Relaxed surfaces of AlCu8Si2 (P-3m1)

Miller indices refer to the conventional cell with roughly a = 4.0 Å, c = 9.8 Å. A slab's termination, or an adsorbate's site, needn't be the most stable one. Unless it was free, the lattice is the bulk crystal's, which may come from another functional.

A (0001) slab (1 Al, 8 Cu and 2 Si atoms), relaxed in r2SCAN:
11
Lattice="4.0215 0 0 -2.0107 3.4827 0 0 0 22.5033" pbc="T T F"
Cu 0 2.322 7.346
Si 2.011 1.161 7.915
Cu 0 0 8.517
Cu 0 2.322 9.715
Cu 2.011 1.161 10.334
Al 0 0 11.252
Cu 0 2.322 12.169
Cu 2.011 1.161 12.788
Cu 0 0 13.986
Si 0 2.322 14.588
Cu 2.011 1.161 15.157

A (0001) slab with H added as an adsorbate (3 Al, 24 Cu, 1 H and 6 Si atoms), relaxed in r2SCAN with the first 18 atoms held:
34
Lattice="0 6.9654 0 -6.0322 3.4827 0 0 0 22.5033" pbc="T T F"
Cu -4.021 2.322 6.096
Cu 0 2.322 6.096
Cu -2.011 5.805 6.096
Si -2.011 1.161 6.665
Si -4.021 4.644 6.665
Si 0 4.644 6.665
Cu 0 0 7.267
Cu -2.011 3.483 7.267
Cu -4.021 6.965 7.267
Cu -4.021 2.322 8.465
Cu 0 2.322 8.465
Cu -2.011 5.805 8.465
Cu -2.011 1.161 9.084
Cu -4.021 4.644 9.084
Cu 0 4.644 9.084
Al 0 0 10.002
Al -2.011 3.483 10.002
Al -4.021 6.965 10.002
Cu -0.085 2.255 10.895
Cu -1.926 5.738 10.895
Cu -4.021 2.445 11.03
Cu -5.93 8.024 11.507
Cu -2.113 8.024 11.507
Cu -4.021 4.822 11.645
Cu -6.014 3.555 12.623
Cu -2.029 3.555 12.623
Cu -4.021 7.175 13.126
Si -6.008 5.938 13.289
Si -2.035 5.938 13.289
Si -4.021 2.529 13.683
Cu -1.933 1.332 13.868
Cu -0.077 4.815 13.868
Cu -4.021 4.84 14.071
H -4.021 3.498 15.037

A (0001) slab with H added as an adsorbate (3 Al, 24 Cu, 1 H and 6 Si atoms), relaxed in r2SCAN with the first 18 atoms held:
34
Lattice="0 6.9654 0 -6.0322 3.4827 0 0 0 22.5033" pbc="T T F"
Cu -4.021 2.322 6.096
Cu 0 2.322 6.096
Cu -2.011 5.805 6.096
Si -2.011 1.161 6.665
Si -4.021 4.644 6.665
Si 0 4.644 6.665
Cu 0 0 7.267
Cu -2.011 3.483 7.267
Cu -4.021 6.965 7.267
Cu -4.021 2.322 8.465
Cu 0 2.322 8.465
Cu -2.011 5.805 8.465
Cu -2.011 1.161 9.084
Cu -4.021 4.644 9.084
Cu 0 4.644 9.084
Al 0 0 10.002
Al -2.011 3.483 10.002
Al -4.021 6.965 10.002
Cu -4.021 2.322 10.914
Cu 0 2.322 10.947
Cu -2.011 5.805 10.914
Cu -3.994 4.628 11.517
Cu 0 4.675 11.517
Cu -2.038 8.111 11.517
Cu 0 0.106 12.795
Cu -1.919 3.43 12.795
Cu -4.114 6.912 12.795
Si -4.021 2.322 13.317
Si -2.011 5.805 13.317
Si 0 2.322 13.942
Cu -3.955 4.605 13.891
Cu 0 4.72 13.891
Cu -2.077 8.088 13.891
H 0 2.322 15.467

A (0001) slab with CH3 added as an adsorbate (3 Al, 1 C, 24 Cu, 3 H and 6 Si atoms), relaxed in r2SCAN with the first 18 atoms held:
37
Lattice="0 6.9654 0 -6.0322 3.4827 0 0 0 22.5033" pbc="T T F"
Cu -4.021 2.322 6.096
Cu 0 2.322 6.096
Cu -2.011 5.805 6.096
Si -2.011 1.161 6.665
Si -4.021 4.644 6.665
Si 0 4.644 6.665
Cu 0 0 7.267
Cu -2.011 3.483 7.267
Cu -4.021 6.965 7.267
Cu -4.021 2.322 8.465
Cu 0 2.322 8.465
Cu -2.011 5.805 8.465
Cu -2.011 1.161 9.084
Cu -4.021 4.644 9.084
Cu 0 4.644 9.084
Al 0 0 10.002
Al -2.011 3.483 10.002
Al -4.021 6.965 10.002
Cu 0 2.321 10.9
Cu -2.01 5.805 10.9
Cu -4.022 2.322 10.956
Cu -1.985 1.146 11.519
Cu -0.028 4.627 11.519
Cu -4.021 4.676 11.519
Cu -5.907 3.41 12.84
Cu -2.14 3.41 12.844
Cu -4.023 7.113 12.844
Si -0.002 2.323 13.293
Si -2.013 5.806 13.293
Cu -1.947 1.124 13.887
Cu -0.067 4.608 13.887
Cu -4.024 4.719 13.887
Si -4.023 2.323 14.168
C -4.02 2.321 16.091
H -4.906 2.832 16.476
H -3.134 2.832 16.475
H -4.02 8.264 16.475

A (0001) slab with CH3 added as an adsorbate (3 Al, 1 C, 24 Cu, 3 H and 6 Si atoms), relaxed in r2SCAN with the first 18 atoms held:
37
Lattice="0 6.9654 0 -6.0322 3.4827 0 0 0 22.5033" pbc="T T F"
Cu -4.021 2.322 6.096
Cu 0 2.322 6.096
Cu -2.011 5.805 6.096
Si -2.011 1.161 6.665
Si -4.021 4.644 6.665
Si 0 4.644 6.665
Cu 0 0 7.267
Cu -2.011 3.483 7.267
Cu -4.021 6.965 7.267
Cu -4.021 2.322 8.465
Cu 0 2.322 8.465
Cu -2.011 5.805 8.465
Cu -2.011 1.161 9.084
Cu -4.021 4.644 9.084
Cu 0 4.644 9.084
Al 0 0 10.002
Al -2.011 3.483 10.002
Al -4.021 6.965 10.002
Cu -6.03 5.83 10.93
Cu -1.991 5.793 10.928
Cu -4.042 9.273 10.93
Cu -2.008 1.161 11.5
Cu -4.021 4.641 11.5
Cu -0.002 4.645 11.743
Cu 0 0.042 12.708
Cu -2.047 3.463 12.706
Cu -3.986 6.945 12.698
Si -0.001 2.376 13.375
Si -1.967 5.78 13.371
Si -4.068 9.261 13.374
Cu -2.013 1.162 13.884
Cu -4.022 4.645 13.884
Cu -0.003 4.646 14.232
C -6.005 8.107 16.192
H -5.121 7.57 16.539
H -0.869 4.127 16.564
H -5.976 9.131 16.567

A (0001) slab (3 Al, 24 Cu and 6 Si atoms), relaxed in r2SCAN with the first 18 atoms held:
33
Lattice="0 6.9654 0 -6.0322 3.4827 0 0 0 22.5033" pbc="T T F"
Cu -4.021 2.322 6.096
Cu 0 2.322 6.096
Cu -2.011 5.805 6.096
Si -2.011 1.161 6.665
Si -4.021 4.644 6.665
Si 0 4.644 6.665
Cu 0 0 7.267
Cu -2.011 3.483 7.267
Cu -4.021 6.965 7.267
Cu -4.021 2.322 8.465
Cu 0 2.322 8.465
Cu -2.011 5.805 8.465
Cu -2.011 1.161 9.084
Cu -4.021 4.644 9.084
Cu 0 4.644 9.084
Al 0 0 10.002
Al -2.011 3.483 10.002
Al -4.021 6.965 10.002
Cu -4.022 2.322 10.921
Cu 0 2.322 10.918
Cu -2.011 5.805 10.918
Cu -2.01 1.16 11.531
Cu -4.021 4.645 11.531
Cu -0.001 4.643 11.531
Cu -6.031 3.482 12.744
Cu -2.012 3.482 12.744
Cu -4.021 6.967 12.744
Si -4.021 2.322 13.36
Si 0 2.322 13.356
Si -2.01 5.804 13.356
Cu -2.01 1.16 13.909
Cu -4.021 4.644 13.909
Cu -0.001 4.643 13.909
